Relaxed point defects in GeS2 (I-42d)

Each is one defect in a periodic cell, named by the atoms that it adds and removes. Nearby atoms may have rearranged, and its site needn't be the most stable one. Unless it was free, the lattice is the bulk crystal's, which may come from another functional.

One interstitial Ne atom (Ge16NeS32, charge -2), loosely relaxed in r2SCAN:
49
Lattice="-11.3525 0 0 0 -11.3525 0 -5.6762 -5.6762 9.018" pbc="T T T"
Ge -5.831 -0.096 0.099
Ge -5.711 -5.436 0.18
S -1.147 -7.426 0.737
S -1.253 -1.573 0.958
S -9.957 -10.17 1.103
S -4.458 -9.938 1.067
S -6.994 -7.083 1.051
S -10.1 -4.397 1.067
S -7.176 -1.328 1.248
Ne -2.4 -5.128 1.257
S -4.758 -3.993 1.482
Ge -11.252 -8.649 2.105
Ge -5.69 -8.471 2.189
Ge -11.331 -2.905 2.214
Ge -6.002 -2.637 2.93
S -3.727 -12.639 3.21
S -12.77 -9.86 3.219
S -9.923 -7.247 3.218
S -4.223 -7.192 3.292
S -7.694 -4.455 3.29
S -9.983 -12.949 3.376
S -7.066 -9.766 3.385
S -12.563 -4.093 3.606
Ge -2.781 -8.515 4.373
Ge -14.032 -13.985 4.484
Ge -8.563 -8.517 4.461
Ge -8.728 -3.059 4.536
S -7.284 -12.897 5.439
S -9.849 -9.976 5.54
S -12.847 -7.065 5.477
S -4.059 -4.144 5.516
S -4.021 -9.93 5.552
S -7.352 -7.103 5.673
S -12.673 -12.77 5.817
S -9.99 -4.179 6.002
Ge -8.524 -11.431 6.643
Ge -14.177 -5.639 6.612
Ge -14.026 -11.283 6.726
Ge -8.655 -5.73 6.866
S -6.954 -10.132 7.571
S -15.605 -7.022 7.631
S -12.771 -15.778 7.832
S -15.468 -12.643 7.753
S -7.095 -15.835 7.884
S -12.801 -9.903 7.949
S -9.985 -7.056 8.048
S -9.899 -12.441 8.051
Ge -5.636 -11.436 8.818
Ge -5.618 -5.808 8.903

One interstitial Ne atom (Ge16NeS32, charge -1, atomic moments summing to 0.6 μB), relaxed in r2SCAN:
49
Lattice="-11.3525 0 0 0 -11.3525 0 -5.6762 -5.6762 9.018" pbc="T T T"
Ge -11.175 -11.155 0.011
Ge -11.234 -5.683 0.01
Ne -2.953 -2.626 0.019
S -4.47 -10.086 1.009
S -7.045 -7.255 1.007
S -9.966 -4.188 1.089
S -9.852 -9.82 1.232
S -1.184 -7.042 1.188
S -7.14 -1.456 1.21
S -4.546 -4.458 1.308
S -1.082 -1.131 1.294
Ge -5.709 -8.624 2.169
Ge -11.253 -2.756 2.244
Ge -11.245 -8.48 2.316
Ge -5.798 -2.875 2.275
S -4.289 -7.28 3.232
S -12.743 -4.087 3.244
S -4.273 -12.914 3.267
S -12.746 -9.799 3.336
S -7.074 -9.827 3.435
S -9.855 -12.895 3.471
S -9.908 -7.175 3.524
S -7.117 -4.179 3.486
Ge -2.87 -8.527 4.412
Ge -2.84 -2.843 4.399
Ge -8.534 -14.253 4.643
Ge -8.442 -8.467 4.613
S -12.888 -12.79 5.545
S -12.95 -7.075 5.507
S -4.161 -4.276 5.472
S -4.141 -9.947 5.577
S -7.18 -12.827 5.699
S -9.739 -9.973 5.664
S -7.24 -7.095 5.816
S -9.812 -4.288 5.752
Ge -14.171 -11.363 6.684
Ge -14.243 -5.67 6.665
Ge -8.445 -11.375 6.805
Ge -8.572 -5.682 7.11
S -10.536 -7.019 7.51
S -12.719 -10.089 7.804
S -6.9 -10.101 7.794
S -12.971 -15.708 7.914
S -6.794 -15.525 7.872
S -15.511 -12.673 7.886
S -15.6 -6.935 7.877
S -9.854 -12.667 7.965
Ge -11.572 -5.771 8.942
Ge -11.414 -11.442 9

One interstitial Ne atom (Ge32NeS64), loosely relaxed in r2SCAN:
97
Lattice="0 -11.3525 -9.018 -11.3525 0 -9.018 11.3525 0 -9.018" pbc="T T T"
S -1.441 -9.815 -23.675
Ge 2.808 -8.527 -22.557
Ge -2.841 -8.507 -22.532
S -4.137 -9.908 -21.381
S 1.522 -9.942 -21.41
S -1.534 -7.1 -21.394
Ge -2.835 -11.334 -20.267
Ge -2.83 -5.68 -20.266
S -7.105 -10.055 -19.15
S 4.25 -10.027 -19.19
S 1.488 -6.993 -19.191
S -1.4 -10.072 -19.119
S -4.273 -6.944 -19.122
S -1.392 -4.413 -19.119
Ge 5.663 -11.308 -18.035
Ge 0.054 -5.731 -18.044
Ge 0.002 -0.008 -18.033
S -1.158 -7.367 -17.137
S -4.518 -3.993 -17.147
S -10.061 -9.935 -16.907
S -4.396 -9.913 -16.906
S 6.979 -9.891 -16.925
S 4.381 -7.071 -16.904
S -6.994 -7.046 -16.873
S 1.327 -4.316 -16.872
S -1.269 -1.45 -16.899
S 1.37 -10.096 -16.838
Ne -2.817 -5.647 -15.901
Ge -5.748 -8.551 -15.778
Ge 0.067 -8.628 -15.791
Ge 5.682 -8.491 -15.776
Ge 11.333 -8.518 -15.787
Ge 0.086 -2.81 -15.77
S -7.207 -9.858 -14.724
S -1.445 -9.856 -14.683
S 4.273 -9.806 -14.652
S 1.409 -7.256 -14.667
S -7.078 -4.109 -14.666
S -4.222 -1.513 -14.682
S 1.552 -1.497 -14.73
S -9.968 -7.217 -14.649
S 7.096 -7.197 -14.635
S 4.305 -4.142 -14.642
S -4.446 -7.32 -14.471
S -1.195 -4.032 -14.433
Ge -2.854 -8.562 -13.529
Ge 2.845 -8.524 -13.523
Ge 8.528 -2.852 -13.514
Ge -8.515 -2.84 -13.523
Ge -2.811 -2.8 -13.521
Ge 2.883 -2.828 -13.535
S -7.206 -7.106 -12.455
S 1.548 -4.252 -12.451
S -4.139 -9.98 -12.387
S 1.539 -9.947 -12.404
S -1.555 -7.114 -12.436
S 4.13 -7.096 -12.407
S -9.799 -4.271 -12.407
S 7.224 -4.259 -12.372
S -4.114 -4.247 -12.434
S -7.212 -1.416 -12.405
S -1.534 -1.372 -12.383
S 4.169 -1.413 -12.391
Ge -8.476 -5.684 -11.299
Ge -2.836 -5.682 -11.295
Ge 2.81 -5.683 -11.298
Ge -8.513 -0.005 -11.268
Ge 2.843 -0.003 -11.283
Ge 8.515 -0.02 -11.252
S -4.255 -6.979 -10.167
S 1.39 -6.99 -10.182
S -7.062 -4.377 -10.176
S -1.416 -4.385 -10.166
S 4.194 -4.365 -10.175
S 1.435 -1.332 -10.178
S -1.417 -10.064 -10.135
S -9.926 -1.308 -10.137
S -4.253 -1.294 -10.135
S 7.08 -1.289 -10.112
Ge -5.659 -5.673 -9.027
Ge -0.009 -5.692 -9.031
Ge 5.627 -5.632 -9.032
Ge 0.023 -0.056 -9.016
Ge -5.675 -0.001 -9.015
S -1.317 -7.105 -7.906
S -4.35 -4.255 -7.908
S 1.301 -4.29 -7.892
S -1.297 -1.473 -7.909
S -6.96 -1.429 -7.887
S 4.316 -1.266 -7.817
Ge 0.003 -2.872 -6.761
Ge -5.646 -2.843 -6.767
Ge 5.616 -2.739 -6.772
S -1.413 -4.164 -5.62
S 1.409 -1.557 -5.633
S -4.227 -1.545 -5.637
S -1.532 -1.447 -3.345
